Relaxed structures from a DFT study of gaseous ZnH(iPr); name: hydrido(isopropyl)zinc

They can include metastable forms and fragments. An ion may have rearranged or come apart. Learned potentials proposed many of the starting structures.

The neutral form of ZnH(iPr) (3 C, 8 H and 1 Zn atoms, singlet), relaxed in ωB97X-D3(BJ):
12
pbc="F F F"
Zn -0.542 0.595 -1.876
H -0.623 1.122 -3.327
C 0.013 1.017 0.947
C -0.435 -0.073 -0.036
C 0.475 -1.304 0.077
H 0.043 0.634 1.975
H -0.655 1.884 0.94
H 1.02 1.38 0.714
H -1.45 -0.381 0.247
H 0.143 -2.127 -0.564
H 1.507 -1.067 -0.204
H 0.504 -1.681 1.107

The cation of ZnH(iPr) (3 C, 8 H and 1 Zn atoms, charge +1, doublet), relaxed in ωB97X-D3(BJ):
12
pbc="F F F"
Zn -0.529 0.574 -1.819
H -0.557 1.103 -3.247
C 0.009 1.063 0.927
C -0.437 -0.162 0.197
C 0.487 -1.324 0.037
H 0.004 0.812 2.002
H -0.672 1.911 0.818
H 1.032 1.358 0.685
H -1.505 -0.399 0.259
H 0.127 -2.076 -0.67
H 1.51 -1.029 -0.205
H 0.532 -1.832 1.016
